Relaxed structures from a DFT study of one Mn atom on free-standing monolayer 1H-NbS2 with one S vacancy in the upper face

They can include metastable forms and reference structures, such as a clean host or a free molecule. Learned potentials proposed many of the starting structures, and made any amorphous part.

A slab (MnNb16S31, net moment 2 μB), relaxed in rev-vdW-DF2:
48
Lattice="13.3287 0 0 -6.6643 11.543 0 0 0 17" pbc="T T F"
S 1.724 2.936 6.44
S 5 8.61 6.44
S 3.424 0.004 6.45
S 5.067 2.893 6.499
S 0.019 5.75 6.506
S 6.709 5.736 6.499
S 3.373 5.766 6.514
S -4.94 8.604 6.45
S -1.637 8.659 6.512
S 1.71 8.68 6.505
S 6.723 0.021 6.593
S 9.992 0.041 6.574
S 8.361 2.887 6.613
S 11.641 2.897 6.574
S -3.305 5.738 6.593
S 0.029 0.002 7.073
Nb 1.913 1.098 8.002
Nb 6.686 9.365 8.002
Nb -3.318 9.63 8.046
Nb 5.012 1.014 8.098
Nb 0.068 3.847 8.075
Nb 3.392 3.828 8.06
Nb 6.657 3.87 8.104
Nb -1.608 6.742 8.092
Nb 1.689 6.739 8.053
Nb 5.061 6.719 8.06
Nb 8.308 6.723 8.098
Nb 0.037 9.593 8.092
Nb 3.383 9.589 8.075
Nb 8.358 0.986 8.187
Nb 11.522 1.062 8.15
Nb 10.006 3.84 8.187
S 1.718 2.884 9.644
S 0.06 5.776 9.641
S 3.364 5.772 9.603
S 1.709 8.631 9.641
S 5.042 8.642 9.644
S -4.974 8.691 9.638
S -1.664 8.675 9.643
S -3.333 11.533 9.638
S 5.006 2.904 9.674
S -3.303 5.809 9.669
S 6.668 5.784 9.674
S -0.002 11.527 9.669
S -1.493 2.963 9.766
S 8.224 2.966 9.791
S 3.368 11.383 9.765
Mn 10.027 1.925 10.56

A slab (MnNb16S31, net moment 2 μB), relaxed in rev-vdW-DF2:
48
Lattice="13.3287 0 0 -6.6643 11.543 0 0 0 17" pbc="T T F"
S 9.931 0.019 6.677
S 1.64 2.945 6.677
S 11.613 2.933 6.677
S -0.028 5.795 6.727
S -4.984 8.641 6.711
S -1.703 8.678 6.749
S 1.631 8.669 6.727
S 4.934 8.65 6.677
S -3.311 11.539 6.711
S 6.638 0.022 6.785
S 13.256 0.042 6.791
S 4.979 2.908 6.751
S 8.283 2.913 6.752
S 3.308 5.785 6.781
S 6.636 5.777 6.751
S 9.964 5.783 6.785
Nb 1.691 0.983 8.149
Nb 6.658 9.586 8.149
Nb 11.521 1.044 8.207
Nb 4.963 1.007 8.32
Nb 8.338 1.004 8.319
Nb -0.039 3.847 8.265
Nb 3.302 3.822 8.311
Nb 9.964 3.82 8.319
Nb 6.641 3.861 8.331
Nb 8.274 6.742 8.32
Nb -1.661 6.758 8.317
Nb 1.6 6.772 8.316
Nb 5.006 6.772 8.311
Nb -3.348 9.628 8.313
Nb -0.018 9.602 8.317
Nb 3.314 9.654 8.265
S 1.578 2.825 9.82
S 3.304 5.788 9.849
S 5.006 8.764 9.82
S 3.292 0.031 9.915
S 6.649 0.021 9.858
S 10.036 0.012 9.854
S 11.672 2.845 9.854
S 4.966 2.912 9.894
S 8.299 2.904 9.897
S -0.025 5.748 9.877
S 6.625 5.786 9.894
S 9.97 5.774 9.858
S -1.711 8.683 9.89
S 1.675 8.69 9.877
S 8.282 8.677 9.914
Mn -5.553 10.902 10.323

A slab (MnNb16S31, net moment 3 μB), relaxed in rev-vdW-DF2:
48
Lattice="13.3287 0 0 -6.6643 11.543 0 0 0 17" pbc="T T F"
S 3.396 0.005 6.276
S 9.943 0.014 6.334
S 1.7 2.939 6.281
S 5.021 2.901 6.341
S 11.621 2.916 6.304
S -0.004 5.761 6.337
S 4.983 8.611 6.334
S 8.337 8.614 6.3
S -1.677 8.66 6.338
S 6.665 0.025 6.38
S 8.309 2.901 6.36
S 3.352 5.761 6.381
S 6.664 5.751 6.355
S 9.979 5.766 6.396
S 1.667 8.659 6.395
S 0.015 0.02 6.844
Nb 1.895 1.085 7.835
Nb 4.974 1.015 7.921
Nb 8.321 1.002 7.937
Nb 11.492 1.083 7.869
Nb 0.012 3.822 7.883
Nb 3.361 3.801 7.924
Nb 6.648 3.848 7.937
Nb 9.964 3.807 7.942
Nb -1.647 6.741 7.911
Nb 1.665 6.698 7.909
Nb 5.025 6.714 7.935
Nb 8.274 6.73 7.94
Nb 6.692 9.42 7.864
Nb -3.347 9.647 7.884
Nb -0.034 9.637 7.91
Nb 3.349 9.632 7.893
S 6.651 0.009 9.478
S 10.001 0.045 9.542
S -1.633 2.88 9.486
S 1.645 2.865 9.477
S 4.999 2.888 9.518
S 8.308 2.902 9.519
S -0.003 5.738 9.47
S -3.332 5.778 9.467
S 3.332 5.759 9.477
S 6.664 5.752 9.522
S 1.618 8.631 9.508
S 5.042 8.65 9.537
S -4.987 8.693 9.485
S -1.697 8.673 9.47
S -3.354 11.537 9.48
Mn 3.299 9.601 10.723

A slab (MnNb16S31, net moment 2 μB), relaxed in rev-vdW-DF2:
48
Lattice="13.3287 0 0 -6.6643 11.543 0 0 0 17" pbc="T T F"
Mn 11.779 0.895 6.359
S -1.675 2.939 7.433
S 1.675 2.908 7.439
S -4.985 8.637 7.441
S 4.984 8.638 7.439
S -3.309 11.541 7.441
S 3.282 11.524 7.433
S 6.657 0.014 7.516
S 5.005 2.894 7.469
S 8.317 2.893 7.472
S 0.009 5.764 7.488
S 3.344 5.765 7.518
S 6.66 5.762 7.469
S 9.981 5.771 7.516
S -1.676 8.663 7.488
S 1.677 8.654 7.487
S -6.641 11.529 7.794
Nb 1.845 1.061 9.03
Nb 0.019 3.843 9.044
Nb 6.658 3.852 9.042
Nb 6.668 9.414 9.03
Nb -3.345 9.627 9.039
Nb 3.346 9.605 9.044
Nb 4.959 1.006 9.054
Nb 8.339 1.001 9.059
Nb 11.5 1.056 9.118
Nb 3.342 3.8 9.054
Nb 9.967 3.82 9.06
Nb -1.646 6.737 9.06
Nb 1.653 6.741 9.063
Nb 5.044 6.749 9.054
Nb 8.272 6.745 9.054
Nb 0.007 9.6 9.059
S 6.653 0.013 10.593
S -1.654 2.903 10.641
S 1.645 2.873 10.638
S 5.009 2.897 10.627
S 8.314 2.895 10.627
S 0.001 5.749 10.623
S 3.344 5.764 10.589
S 6.66 5.757 10.628
S 9.98 5.775 10.593
S -5.005 8.678 10.637
S -1.689 8.67 10.617
S 1.686 8.668 10.623
S 4.999 8.682 10.638
S -3.353 11.539 10.637
S 3.324 11.524 10.64

A slab (MnNb16S31, net moment 2 μB), relaxed in rev-vdW-DF2:
48
Lattice="13.3287 0 0 -6.6643 11.543 0 0 0 17" pbc="T T F"
S -1.631 3.04 6.788
S -4.857 8.639 6.79
S 4.87 8.557 6.77
S 3.169 11.501 6.772
S 8.285 2.91 6.9
S 6.65 5.741 6.907
S -3.314 5.796 6.918
S 0.022 5.776 6.946
S -1.661 8.695 6.945
S 1.641 8.657 6.927
S 6.608 0.022 6.977
S 3.321 0.052 7.025
S 1.692 2.868 7.024
S 4.983 2.891 6.966
S 3.311 5.731 6.982
S 0.032 0.035 8.021
Nb 11.294 1.15 8.188
Nb 6.631 9.228 8.188
Nb 9.953 3.863 8.447
Nb 8.308 6.714 8.448
Nb 8.288 1.02 8.477
Nb 6.648 3.848 8.51
Nb -0.002 3.874 8.509
Nb 5.014 6.697 8.482
Nb -1.639 6.766 8.49
Nb 1.668 6.762 8.522
Nb -3.314 9.62 8.512
Nb 0.016 9.627 8.521
Nb 3.298 9.613 8.453
Nb 5.002 1.025 8.58
Nb 3.378 3.836 8.581
Nb 1.976 1.147 8.768
S 11.649 2.848 9.982
S -3.333 5.782 10.015
S 8.278 8.689 9.983
Mn 5.511 10.893 9.987
S 6.697 0.016 10.079
S 10.011 0.039 10.061
S 5.04 2.922 10.148
S 8.34 2.916 10.055
S -0.005 5.779 10.074
S 3.349 5.808 10.08
S 6.684 5.783 10.054
S -1.671 8.668 10.077
S 1.712 8.698 10.073
S 5.029 8.674 10.064
S 1.634 2.996 10.227
S -3.258 11.483 10.231

A slab (MnNb16S31), relaxed in rev-vdW-DF2:
48
Lattice="13.3287 0 0 -6.6643 11.543 0 0 0 17" pbc="T T F"
S -0.912 3.111 6.124
S 1.961 2.829 7.086
S -0.004 5.934 7.175
S -3.179 11.469 7.247
S 3.405 5.749 7.32
S 6.747 0.015 7.436
S 9.993 0.066 7.379
S 5.112 2.854 7.389
S 6.7 5.702 7.443
S -1.656 8.628 7.359
S 4.982 8.579 7.363
S 8.323 8.555 7.38
S 1.702 8.665 7.357
Nb 10.722 2.429 7.483
S 8.36 2.881 7.619
S 10.016 5.529 7.599
S 13.199 0.11 8.12
Nb 0.133 3.833 8.343
Nb 1.96 0.993 8.734
Nb 1.712 6.697 8.839
Nb 3.382 3.827 8.866
Nb -1.668 6.738 8.914
Nb 6.612 9.42 8.91
Nb -3.36 9.592 8.907
Nb 0.019 9.596 8.94
Nb 5.044 0.939 8.96
Nb 5.016 6.66 8.961
Nb 8.279 6.668 9.041
Nb 3.329 9.595 8.969
Mn 11.311 0.603 9.141
Nb 8.319 0.849 9.121
Nb 6.586 3.824 9.077
Nb 9.606 3.939 9.596
S 11.707 2.756 9.728
S 1.55 2.839 10.221
S -0.005 5.55 10.241
S 4.904 2.838 10.549
S 3.286 5.708 10.46
S 1.651 8.539 10.473
S -1.664 8.631 10.481
S 4.976 8.601 10.53
S 8.297 8.687 10.517
S -3.381 11.514 10.468
S 6.626 5.766 10.616
S -0.055 11.451 10.577
S -3.281 5.958 10.733
S 3.287 11.373 10.688
S 8.102 2.716 10.876

A slab (MnNb16S31, net moment 1 μB), relaxed in rev-vdW-DF2:
48
Lattice="13.3287 0 0 -6.6643 11.543 0 0 0 17" pbc="T T F"
S -1.088 3.185 6.23
S 9.621 0.392 6.396
S 1.864 2.828 7.076
S 5.087 2.872 7.247
S -0.004 5.92 7.247
S -0.098 11.391 7.172
S -3.25 11.483 7.188
S 3.392 5.762 7.321
S -1.69 8.596 7.33
S 8.299 8.615 7.331
S 6.723 5.754 7.401
S 4.961 8.627 7.405
S 8.685 3.082 7.45
S 1.762 8.648 7.48
Nb 10.95 2.023 7.624
S 10.021 5.71 7.62
Mn 4.432 10.802 7.578
S 12.997 0.289 8.214
Nb 0.151 3.848 8.458
Nb 8.122 0.955 8.57
Nb 1.869 0.947 8.688
Nb 5.031 0.945 8.81
Nb 3.378 3.805 8.804
Nb 6.661 3.756 8.886
Nb 1.715 6.623 8.918
Nb -0.028 9.541 8.885
Nb 6.727 9.51 8.881
Nb -3.35 9.632 8.873
Nb 5.02 6.628 8.958
Nb -1.643 6.798 8.991
Nb 8.303 6.773 9.017
Nb 3.365 9.189 9.353
Nb 9.684 4.062 9.55
S 10.082 0 9.63
S 11.668 2.808 9.819
S 1.584 2.807 10.23
S -0.003 5.548 10.335
S 0.049 11.496 10.339
S 3.325 0.031 10.388
S 4.98 2.83 10.41
S 3.343 5.627 10.472
S 6.69 5.655 10.512
S -1.681 8.712 10.501
S -5.007 8.763 10.518
S 8.167 2.633 10.586
S 1.487 8.489 10.625
S 5.19 8.506 10.668
S -3.302 6.029 10.77

A slab (MnNb16S31, net moment 2 μB), relaxed in rev-vdW-DF2:
48
Lattice="13.3287 0 0 -6.6643 11.543 0 0 0 17" pbc="T T F"
S 1.667 3.049 6.806
S 4.857 8.574 6.805
S 9.9 0.001 6.884
S 5.006 2.866 6.947
S 8.3 2.903 6.944
S -1.715 2.97 6.884
S 0.035 5.758 6.92
S 3.326 5.774 6.938
S 6.685 5.773 6.946
S -1.467 8.542 6.887
S 1.696 8.633 6.921
S 6.624 0.003 6.983
S 9.974 5.806 6.982
S -4.95 8.764 7.001
S -3.401 11.449 7.001
S 13.308 0.011 7.665
Nb 11.381 1.126 8.433
Nb 4.953 0.981 8.541
Nb 8.306 1.008 8.523
Nb 1.848 1.421 8.484
Nb 9.944 3.846 8.523
Nb -0.043 3.882 8.495
Nb 3.398 3.886 8.509
Nb 6.654 3.855 8.521
Nb -1.601 6.618 8.532
Nb 1.674 6.728 8.52
Nb 4.998 6.656 8.509
Nb 8.291 6.762 8.541
Nb 6.358 9.23 8.482
Nb -2.898 9.369 8.545
Nb 0.132 9.62 8.533
Nb 3.282 9.639 8.495
Mn -4.91 10.53 8.517
S -5.004 8.826 10.045
S -3.482 11.464 10.045
S 6.641 0.007 10.084
S 9.989 0.001 10.08
S 4.998 2.884 10.096
S 8.31 2.898 10.102
S 11.657 2.892 10.081
S 0.047 5.729 10.115
S 3.331 5.772 10.088
S 6.665 5.773 10.096
S 9.979 5.788 10.084
S 1.727 8.638 10.114
S 1.658 3.004 10.19
S -1.459 8.538 10.195
S 4.892 8.605 10.19

A slab (MnNb16S31, net moment 3 μB), relaxed in rev-vdW-DF2:
48
Lattice="13.3287 0 0 -6.6643 11.543 0 0 0 17" pbc="T T F"
S 1.657 3.005 6.809
S -1.459 8.538 6.806
S 4.891 8.605 6.81
S 6.642 0.007 6.916
S 9.988 0.002 6.92
S 4.998 2.884 6.905
S 8.309 2.898 6.898
S 11.657 2.893 6.919
S 0.046 5.729 6.886
S 3.33 5.772 6.913
S 6.665 5.773 6.904
S 9.978 5.788 6.917
S 1.726 8.638 6.887
S -5.004 8.826 6.955
S -3.481 11.464 6.954
Nb 4.953 0.981 8.459
Nb 8.306 1.009 8.478
Nb 1.85 1.422 8.515
Nb 9.943 3.846 8.478
Nb -0.043 3.882 8.505
Nb 3.398 3.885 8.491
Nb 6.654 3.854 8.479
Nb -1.602 6.619 8.469
Nb 1.674 6.728 8.481
Nb 4.998 6.657 8.492
Nb 8.291 6.763 8.46
Nb 6.358 9.231 8.516
Nb -2.898 9.369 8.455
Nb 0.132 9.62 8.469
Nb 3.282 9.639 8.505
Mn -4.909 10.53 8.482
Nb 11.381 1.125 8.566
S 13.309 0.011 9.333
S 6.624 0.003 10.018
S 9.973 5.805 10.018
S -4.951 8.764 9.999
S -3.401 11.449 9.999
S 9.901 0.001 10.115
S 5.006 2.867 10.054
S 8.3 2.903 10.058
S -1.716 2.969 10.116
S 0.035 5.757 10.08
S 3.326 5.774 10.063
S 6.684 5.774 10.054
S -1.467 8.542 10.114
S 1.696 8.634 10.08
S 1.667 3.049 10.194
S 4.857 8.574 10.194

A slab (MnNb16S31, net moment 1 μB), relaxed in rev-vdW-DF2:
48
Lattice="13.3287 0 0 -6.6643 11.543 0 0 0 17" pbc="T T F"
S 7.893 8.13 6.165
S 4.589 8.502 6.715
S 6.534 5.543 6.978
S -3.252 5.735 7.034
S 9.908 0.06 7.058
S -1.662 2.918 7.086
S 3.222 5.643 7.148
S 8.316 2.857 7.157
S -0.018 5.75 7.185
S 1.503 8.67 7.177
S 6.618 0.035 7.309
S 1.697 2.812 7.292
S 4.957 2.789 7.259
Mn -3.964 9.268 7.342
S -1.749 8.761 7.484
S -3.32 11.473 7.551
S 0.125 0.025 7.828
Nb 6.523 9.219 7.829
Nb 8.245 6.697 8.32
Nb 4.977 6.685 8.506
Nb 11.473 1.071 8.615
Nb 3.3 9.654 8.56
Nb 6.671 3.826 8.722
Nb 9.986 3.849 8.664
Nb 1.643 6.74 8.731
Nb 8.336 0.991 8.778
Nb -0.028 3.832 8.757
Nb 3.36 3.815 8.831
Nb -1.665 6.683 8.766
Nb 0.069 9.707 8.904
Nb 5.059 1.025 8.978
Nb 1.857 1.16 9.06
S -5 8.865 9.503
Nb -2.831 9.91 9.609
S 5.163 8.762 9.851
S 6.697 5.885 10.082
S 9.841 5.863 10.136
S 3.41 5.861 10.236
S 3.431 11.512 10.245
S 8.376 2.949 10.288
S 11.628 2.877 10.273
S 0.008 5.744 10.309
S 1.818 8.673 10.289
S 5.074 3.021 10.424
S 6.791 0.066 10.477
S 1.618 3.061 10.48
S -1.403 8.43 10.657
S 3.366 0.33 10.835

A slab (MnNb16S31, net moment 2 μB), relaxed in rev-vdW-DF2:
48
Lattice="13.3287 0 0 -6.6643 11.543 0 0 0 17" pbc="T T F"
S 8.274 2.917 6.84
S -1.655 2.998 6.768
S 3.24 11.476 6.768
S 3.305 0.034 6.936
S 6.621 0.012 6.918
S 4.977 2.912 6.945
S -0.014 5.778 6.929
S 6.63 5.775 6.945
S 9.964 5.802 6.918
S -1.727 8.691 6.924
S 1.653 8.664 6.929
S 8.286 8.662 6.937
S 1.664 2.841 7.016
S 3.32 5.778 6.988
S 5.036 8.681 7.017
Mn -5.52 10.88 7.017
Nb 11.343 1.146 8.22
Nb 8.306 1.029 8.416
Nb 9.926 3.834 8.416
Nb 5.023 1.011 8.519
Nb 6.675 3.84 8.488
Nb -0.01 3.867 8.486
Nb 8.299 6.685 8.52
Nb -1.693 6.763 8.48
Nb 1.623 6.757 8.512
Nb -3.309 9.605 8.549
Nb -0.04 9.626 8.48
Nb 3.31 9.617 8.486
Nb 3.36 3.85 8.554
Nb 5.009 6.707 8.554
Nb 2.023 1.138 8.81
Nb 6.689 9.22 8.812
S 13.281 0.026 8.974
S 6.711 0.019 10.021
S 9.994 0.049 9.966
S 8.332 2.883 10.04
S 11.618 2.862 9.966
S 10.003 5.719 10.022
S 5.033 2.905 10.095
S 6.664 5.731 10.096
S -0.04 5.77 10.051
S 3.301 5.789 10.082
S -1.655 8.65 10.079
S 1.646 8.691 10.051
S 1.61 3.031 10.207
S -4.883 8.546 10.232
S 4.843 8.631 10.208
S -3.18 11.498 10.231

A slab (MnNb16S31, net moment 2 μB), relaxed in rev-vdW-DF2:
48
Lattice="13.3287 0 0 -6.6643 11.543 0 0 0 17" pbc="T T F"
S -1.702 3.041 6.774
S 1.698 3.04 6.771
S -3.235 11.425 6.79
S 3.224 11.43 6.788
S 5.028 2.909 6.906
S 8.296 2.908 6.901
S -0.003 5.786 6.929
S -1.687 8.627 6.945
S 1.682 8.629 6.947
S -0.002 11.508 6.919
S 3.365 5.803 6.983
S 6.662 5.776 6.968
S 9.959 5.802 6.978
S 5.035 8.636 7.024
S 8.289 8.635 7.024
S 6.661 11.493 8.015
Nb 1.999 1.18 8.19
Nb 11.324 1.18 8.189
Nb 5.014 0.987 8.448
Nb 8.305 0.987 8.448
Nb 3.381 3.845 8.483
Nb 9.934 3.847 8.479
Nb -0.003 3.873 8.455
Nb 6.665 3.854 8.511
Nb -1.655 6.709 8.522
Nb 1.652 6.711 8.523
Nb -3.315 9.598 8.512
Nb -0.005 9.572 8.49
Nb 3.318 9.601 8.509
Nb 5.039 6.694 8.582
Nb 8.287 6.693 8.58
Nb 6.667 9.255 8.765
S 3.29 0.022 9.984
S 10.031 0.024 9.983
Mn -0.004 1.315 9.985
S 0 11.532 10.016
S 1.676 2.844 10.067
S 11.646 2.845 10.062
S 5.008 2.857 10.056
S 8.318 2.857 10.057
S -0.003 5.704 10.074
S 3.318 5.732 10.081
S 6.663 5.712 10.148
S 10.008 5.729 10.08
S -1.669 8.65 10.077
S 1.667 8.653 10.075
S -4.901 8.618 10.229
S 4.897 8.624 10.226

A slab (MnNb16S31, net moment 2 μB), relaxed in rev-vdW-DF2:
48
Lattice="13.3287 0 0 -6.6643 11.543 0 0 0 17" pbc="T T F"
S 3.356 0.004 6.691
S -1.67 2.932 6.679
S 1.682 2.91 6.696
S 0.006 5.779 6.736
S -4.965 8.636 6.679
S 4.954 8.624 6.719
S -1.658 8.658 6.741
S 3.279 11.523 6.712
S 0.026 0.025 6.775
S 6.657 0.009 6.797
S 5.004 2.895 6.764
S 8.31 2.892 6.766
S 3.334 5.764 6.797
S 6.653 5.762 6.76
S 9.992 5.772 6.789
S 1.675 8.657 6.755
Nb 6.647 9.577 8.149
Nb 1.757 1.012 8.221
Nb 11.607 0.975 8.152
Nb 4.964 0.988 8.33
Nb 8.35 0.981 8.331
Nb 0.011 3.833 8.275
Nb 3.333 3.813 8.337
Nb 6.647 3.848 8.341
Nb 10.003 3.799 8.316
Nb -1.614 6.747 8.323
Nb 5.019 6.731 8.336
Nb 1.643 6.751 8.331
Nb 8.294 6.753 8.313
Nb -3.341 9.636 8.271
Nb 0.012 9.587 8.328
Nb 3.321 9.616 8.321
S -1.608 2.811 9.828
S -5.038 8.746 9.822
S 6.651 0.008 9.867
S 10.015 0.017 9.926
S 1.622 2.824 9.863
S 4.994 2.885 9.912
S 8.328 2.897 9.895
S -0.003 5.732 9.889
S 3.328 5.761 9.877
S 6.671 5.773 9.903
S 9.993 5.773 9.85
S -1.704 8.677 9.878
S 1.686 8.667 9.906
S 5.022 8.67 9.922
S -3.407 11.538 9.861
Mn 5.541 10.898 10.321

A slab (MnNb16S31, net moment 2 μB), relaxed in rev-vdW-DF2:
48
Lattice="13.3287 0 0 -6.6643 11.543 0 0 0 17" pbc="T T F"
S -1.694 2.944 6.715
S 1.665 2.94 6.719
S 6.65 5.745 6.74
S -1.675 8.65 6.732
S 1.648 8.65 6.732
S 4.963 8.61 6.672
S 8.34 8.611 6.667
S -3.309 11.524 6.679
S 3.276 11.526 6.678
S 6.649 0.005 6.788
S 4.993 2.893 6.753
S 8.299 2.895 6.754
S -0.011 5.759 6.752
S 3.326 5.766 6.788
S 9.976 5.766 6.786
S 6.646 11.498 6.822
Nb 1.695 1.006 8.161
Nb 11.605 1.013 8.156
Nb 6.66 9.473 8.185
Nb 4.947 0.989 8.315
Nb 8.36 0.991 8.315
Nb 3.342 3.824 8.331
Nb 9.96 3.822 8.325
Nb -0.01 3.858 8.32
Nb 6.644 3.86 8.334
Nb -1.655 6.741 8.32
Nb 1.632 6.74 8.321
Nb 5.033 6.732 8.319
Nb 8.27 6.731 8.314
Nb -3.371 9.617 8.262
Nb -0.008 9.571 8.317
Nb 3.349 9.615 8.261
S 5.02 8.716 9.843
S 8.285 8.711 9.844
S -3.44 11.523 9.825
S -0.013 11.542 9.848
S 3.413 11.524 9.822
S 1.661 2.87 9.925
S 4.994 2.877 9.903
S 8.304 2.88 9.898
S 11.638 2.874 9.921
S -0.013 5.754 9.896
S 3.331 5.782 9.865
S 6.652 5.77 9.909
S 9.97 5.779 9.86
S -1.716 8.679 9.872
S 1.69 8.68 9.873
Mn -0.017 1.329 10.333

A slab (MnNb16S31, net moment 2 μB), relaxed in rev-vdW-DF2:
48
Lattice="13.3287 0 0 -6.6643 11.543 0 0 0 17" pbc="T T F"
Mn 5.132 10.669 6.613
S 9.832 0.058 7.004
S 4.959 8.5 7.002
S 11.628 2.943 7.114
S -4.972 8.614 7.115
S 1.632 8.644 7.126
S 3.375 0.029 7.179
S 6.615 0.024 7.208
S 1.705 2.918 7.181
S 4.998 2.894 7.19
S 8.288 2.92 7.192
S 3.322 5.73 7.21
S 6.665 5.73 7.192
S -0.003 5.753 7.181
S 9.98 5.771 7.217
S -1.69 8.674 7.184
S 0.101 0.068 7.759
Nb 3.292 9.607 8.646
Nb 8.299 0.999 8.74
Nb 11.419 1.071 8.651
Nb -0.013 3.826 8.736
Nb -1.648 6.748 8.744
Nb 5.009 6.703 8.742
Nb 1.665 6.754 8.738
Nb 6.627 9.367 8.652
Nb -3.36 9.629 8.738
Nb 0.018 9.618 8.737
Nb 4.983 1.021 8.791
Nb 1.91 1.105 8.811
Nb 3.368 3.817 8.793
Nb 6.628 3.835 8.779
Nb 9.975 3.819 8.757
Nb 8.284 6.744 8.756
S 6.667 -0.001 10.307
S -1.646 2.851 10.302
S 8.322 2.882 10.329
S 0 5.759 10.3
S 3.326 5.787 10.308
S 6.649 5.778 10.33
S 9.988 5.775 10.293
S -5.026 8.704 10.302
S -1.681 8.674 10.298
S 1.693 8.68 10.283
S 4.975 8.681 10.257
S 3.331 11.525 10.254
S 1.644 2.924 10.376
S 5.008 2.899 10.387
S -3.314 11.517 10.379

A slab (MnNb16S31, net moment 2 μB), relaxed in rev-vdW-DF2:
48
Lattice="13.3287 0 0 -6.6643 11.543 0 0 0 17" pbc="T T F"
Mn -5.141 10.658 6.614
S 3.49 0.048 7.004
S 8.363 8.489 7.004
S 1.694 2.933 7.117
S -1.637 8.635 7.127
S 4.966 8.601 7.117
S 6.705 0.017 7.208
S 9.948 0.019 7.185
S 5.034 2.91 7.187
S 8.319 2.887 7.189
S 11.617 2.91 7.184
S -0.003 5.744 7.186
S 6.656 5.72 7.187
S 9.997 5.72 7.208
S 3.342 5.76 7.218
S 1.683 8.664 7.186
S 13.22 0.058 7.761
Nb -3.299 9.594 8.649
Nb 5.021 0.992 8.741
Nb 1.905 1.054 8.652
Nb 0.008 3.813 8.738
Nb -1.678 6.747 8.737
Nb 1.647 6.738 8.746
Nb 8.311 6.691 8.741
Nb 6.698 9.359 8.651
Nb -0.023 9.614 8.738
Nb 3.361 9.622 8.738
Nb 8.337 1.02 8.791
Nb 11.414 1.101 8.816
Nb 3.352 3.805 8.757
Nb 6.681 3.833 8.779
Nb 9.945 3.805 8.791
Nb 5.039 6.73 8.757
S 1.643 2.841 10.301
S 5.002 2.872 10.335
S -3.335 5.777 10.307
S -0.009 5.751 10.297
S 3.335 5.764 10.294
S 6.673 5.767 10.335
S -4.981 8.666 10.256
S -1.697 8.669 10.283
S 1.674 8.666 10.297
S 5.021 8.691 10.301
S -3.336 11.515 10.257
S -0.011 11.534 10.307
S -1.654 2.92 10.377
S 8.31 2.893 10.386
S 3.304 11.507 10.377

A slab (MnNb16S31, net moment 2 μB), relaxed in rev-vdW-DF2:
48
Lattice="13.3287 0 0 -6.6643 11.543 0 0 0 17" pbc="T T F"
Mn -0.012 1.78 6.613
S 1.779 3.017 7.004
S 11.527 3.017 7.003
S 3.377 0.019 7.114
S 9.928 0.02 7.114
S -0.008 5.827 7.126
S 6.653 0.035 7.214
S 5.031 2.924 7.19
S 8.276 2.924 7.19
S 3.36 5.819 7.208
S 6.654 5.787 7.186
S 9.948 5.82 7.205
S 4.987 8.625 7.18
S 8.325 8.625 7.179
S -1.696 8.689 7.183
S 1.676 8.688 7.181
S 6.653 11.438 7.756
Nb -0.013 3.908 8.645
Nb 1.861 1.139 8.653
Nb 11.445 1.137 8.652
Nb 3.365 3.873 8.741
Nb 9.944 3.876 8.738
Nb -1.663 6.738 8.735
Nb 1.646 6.741 8.738
Nb -0.009 9.618 8.743
Nb -3.359 9.658 8.738
Nb 3.343 9.66 8.734
Nb 4.962 1.014 8.754
Nb 8.34 1.013 8.755
Nb 6.653 3.906 8.777
Nb 5.04 6.734 8.792
Nb 8.267 6.733 8.789
Nb 6.661 9.355 8.811
S 3.276 0.021 10.302
S 6.654 0.026 10.292
S 10.033 0.019 10.3
S -1.656 2.915 10.253
S 1.632 2.917 10.255
S 4.983 2.914 10.329
S 8.325 2.914 10.327
S -3.334 5.788 10.306
S -0.01 5.757 10.281
S 3.313 5.788 10.308
S -1.691 8.68 10.298
S 1.673 8.683 10.298
S 6.655 5.775 10.387
S -4.969 8.671 10.378
S 4.951 8.675 10.374

A slab (MnNb16S31, net moment 1 μB), relaxed in rev-vdW-DF2:
48
Lattice="13.3287 0 0 -6.6643 11.543 0 0 0 17" pbc="T T F"
S 10.973 2.759 6.451
Mn -0.336 3.55 6.561
S 3.17 11.416 7.013
S 8.127 2.916 7.141
S -3.336 5.816 7.168
S 6.634 5.774 7.216
S -4.974 8.616 7.184
S -1.681 8.644 7.227
S 1.666 8.593 7.244
S 5.015 8.602 7.175
S -0.071 11.521 7.239
S 1.743 2.867 7.294
S 4.965 2.887 7.275
S 0.022 5.729 7.277
S 3.356 5.742 7.316
S -3.319 11.538 7.252
S 0.033 0.012 7.691
Nb 11.419 1.241 8.263
Nb 9.906 3.814 8.6
Nb 8.331 1.007 8.671
Nb 6.7 9.407 8.749
Nb 3.372 9.625 8.717
Nb 4.97 0.983 8.845
Nb 6.618 3.888 8.809
Nb -1.664 6.73 8.798
Nb 5.05 6.726 8.841
Nb 8.304 6.708 8.772
Nb -3.335 9.593 8.806
Nb -0.01 9.579 8.797
Nb 1.891 0.998 8.901
Nb 3.372 3.832 8.909
Nb 1.702 6.711 8.866
Nb 0.2 3.877 9.035
S 10.151 0.084 10.099
S 11.637 2.819 10.116
S 6.74 0.006 10.308
S 8.357 2.895 10.261
S 10.002 5.689 10.271
S 1.731 8.703 10.343
S 5.059 2.867 10.436
S 3.376 5.795 10.428
S 6.697 5.774 10.4
S -1.666 8.64 10.372
S 8.338 8.63 10.369
S 5.022 8.725 10.356
S 1.754 2.81 10.549
S -0.022 5.836 10.451
S -3.287 11.467 10.451
